Relaxed crystal structures

PbZrO3 (R-3), relaxed in r2SCAN+rVV10:
{"group": "R-3", "cell": {"a": 5.561, "c": 18.404}, "sites": [["Zr", "6c", 0, 0, 0.1633], ["Pb", "6c", 0, 0, 0.3797], ["O", "18f", -0.0042, 0.361, 0.5609]]}

ZrGeO3 (R-3), relaxed in r2SCAN+rVV10:
{"group": "R-3", "cell": {"a": 5.323, "c": 19.042}, "sites": [["Zr", "6c", 0, 0, 0.1705], ["Ge", "6c", 0, 0, 0.3931], ["O", "18f", 0.0048, 0.3281, 0.5571]]}

PbHfO3 (R-3), relaxed in r2SCAN+rVV10:
{"group": "R-3", "cell": {"a": 5.504, "c": 18.744}, "sites": [["Hf", "6c", 0, 0, 0.1646], ["Pb", "6c", 0, 0, 0.3814], ["O", "18f", -0.0029, 0.3617, 0.5596]]}
